Relaxed structures: CsNa2F3

In CsNa2F3, a fraction x of the Na atoms was replaced by Li. Every composition used one cell of 12 atoms with 4 of these sites, and the atoms and the lattice relaxed.

CsNa2F3 (Immm), relaxed in r2SCAN (our DFT code):
{"group": "Immm", "cell": {"a": 3.963, "b": 4.53, "c": 11.547}, "sites": [["Cs", "2a", 0, 0, 0], ["F", "2c", 0, 0, 0.5], ["F", "4j", 0, 0.5, 0.2842], ["Na", "4i", 0, 0, 0.3081]]}

CsNa2F3 (Immm), relaxed in r2SCAN+D3(BJ)-ATM (our DFT code):
{"group": "Immm", "cell": {"a": 3.945, "b": 4.511, "c": 11.486}, "sites": [["Cs", "2a", 0, 0, 0], ["F", "2c", 0, 0, 0.5], ["F", "4j", 0, 0.5, 0.2844], ["Na", "4i", 0, 0, 0.308]]}

CsNa2F3 (Immm), relaxed in AM05 (SIESTA):
{"group": "Immm", "cell": {"a": 3.914, "b": 4.619, "c": 11.901}, "sites": [["Cs", "2a", 0, 0, 0], ["F", "2c", 0, 0, 0.5], ["F", "4j", 0, 0.5, 0.2914], ["Na", "4i", 0, 0, 0.3095]]}

Cs2Na3LiF6 (C2), relaxed in PBEsol (our DFT code):
{"group": "C2", "cell": {"a": 5.924, "b": 11.266, "c": 5.926, "beta": 97.98}, "sites": [["Cs", "2a", 0, 0.9915, 0], ["Cs", "2b", 0, 0.4968, 0.5], ["F", "2a", 0, 0.5017, 0], ["F", "2b", 0, 0.9824, 0.5], ["F", "4c", 0.2301, 0.7284, 0.7285], ["F", "4c", 0.2482, 0.7864, 0.2535], ["Li", "2b", 0, 0.8082, 0.5], ["Na", "2a", 0, 0.308, 0], ["Na", "2a", 0, 0.6942, 0], ["Na", "2b", 0, 0.1877, 0.5]]}

Cs2Na3LiF6 (C2), relaxed in r2SCAN+D3(BJ)-ATM (our DFT code):
{"group": "C2", "cell": {"a": 5.923, "b": 11.009, "c": 5.925, "beta": 95.03}, "sites": [["Cs", "2a", 0, 0.9924, 0], ["Cs", "2b", 0, 0.4971, 0.5], ["F", "2a", 0, 0.501, 0], ["F", "2b", 0, 0.9828, 0.5], ["F", "4c", 0.2334, 0.7381, 0.7323], ["F", "4c", 0.2458, 0.7764, 0.2565], ["Li", "2b", 0, 0.8081, 0.5], ["Na", "2a", 0, 0.3054, 0], ["Na", "2a", 0, 0.6959, 0], ["Na", "2b", 0, 0.1882, 0.5]]}

CsNaLiF3 (I4mm), relaxed in r2SCAN (our DFT code):
{"group": "I4mm", "cell": {"a": 4.142, "c": 10.713}, "sites": [["Cs", "2a", 0, 0, 0.992], ["F", "2a", 0, 0, 0.4838], ["F", "4b", 0, 0.5, 0.2619], ["Li", "2a", 0, 0, 0.3102], ["Na", "2a", 0, 0, 0.6901]]}

CsNaLiF3 (I4mm), relaxed in PBEsol (our DFT code):
{"group": "I4mm", "cell": {"a": 4.121, "c": 10.869}, "sites": [["Cs", "2a", 0, 0, 0.9849], ["F", "2a", 0, 0, 0.4848], ["F", "4b", 0, 0.5, 0.2652], ["Li", "2a", 0, 0, 0.3112], ["Na", "2a", 0, 0, 0.6886]]}

CsNaLiF3 (I4mm), relaxed in r2SCAN+D3(BJ)-ATM (our DFT code):
{"group": "I4mm", "cell": {"a": 4.125, "c": 10.645}, "sites": [["Cs", "2a", 0, 0, 0.993], ["F", "2a", 0, 0, 0.4836], ["F", "4b", 0, 0.5, 0.2618], ["Li", "2a", 0, 0, 0.3097], ["Na", "2a", 0, 0, 0.6901]]}

CsNaLiF3 (started in I4mm), relaxed in AM05 (SIESTA):
{"group": "Fmm2", "cell": {"a": 5.868, "b": 5.87, "c": 11.174}, "sites": [["Cs", "4a", 0, 0, 0.0215], ["F", "4a", 0, 0, 0.5135], ["F", "8b", 0.25, 0.25, 0.2324], ["Li", "4a", 0, 0, 0.688], ["Na", "4a", 0, 0, 0.3121]]}

Cs2NaLi3F6 (C2), unstable to distortion according to a learned potential, relaxed in PBEsol (our DFT code):
{"group": "C2", "cell": {"a": 5.767, "b": 10.403, "c": 5.765, "beta": 90.28}, "sites": [["Cs", "2a", 0, 0.9971, 0], ["Cs", "2b", 0, 0.5019, 0.5], ["F", "2a", 0, 0.5016, 0], ["F", "2b", 0, 0.9826, 0.5], ["F", "4c", 0.2116, 0.7484, 0.7353], ["F", "4c", 0.2333, 0.2557, 0.7878], ["Li", "2a", 0, 0.3149, 0], ["Li", "2a", 0, 0.6942, 0], ["Li", "2b", 0, 0.8073, 0.5], ["Na", "2b", 0, 0.1922, 0.5]]}

Cs2NaLi3F6 (C2), unstable to distortion according to a learned potential, relaxed in r2SCAN+D3(BJ)-ATM (our DFT code):
{"group": "C2", "cell": {"a": 5.751, "b": 10.299, "c": 5.75, "beta": 90.12}, "sites": [["Cs", "2a", 0, 0.001, 0], ["Cs", "2b", 0, 0.4992, 0.5], ["F", "2a", 0, 0.4984, 0], ["F", "2b", 0, 0.0186, 0.5], ["F", "4c", 0.2194, 0.2493, 0.2577], ["F", "4c", 0.2397, 0.745, 0.2199], ["Li", "2a", 0, 0.3051, 0], ["Li", "2a", 0, 0.6863, 0], ["Li", "2b", 0, 0.1946, 0.5], ["Na", "2b", 0, 0.8082, 0.5]]}

CsLi2F3 (I4/mmm), relaxed in r2SCAN+D3(BJ)-ATM (our DFT code):
{"group": "I4/mmm", "cell": {"a": 3.992, "c": 9.975}, "sites": [["Cs", "2a", 0, 0, 0], ["F", "2b", 0, 0, 0.5], ["F", "4d", 0, 0.5, 0.25], ["Li", "4e", 0, 0, 0.3084]]}

CsLi2F3 (started in I4/mmm), relaxed in AM05 (SIESTA):
{"group": "Fmmm", "cell": {"a": 5.686, "b": 5.687, "c": 10.211}, "sites": [["Cs", "4a", 0, 0, 0], ["F", "4b", 0, 0, 0.5], ["F", "8f", 0.25, 0.25, 0.25], ["Li", "8i", 0, 0, 0.3087]]}
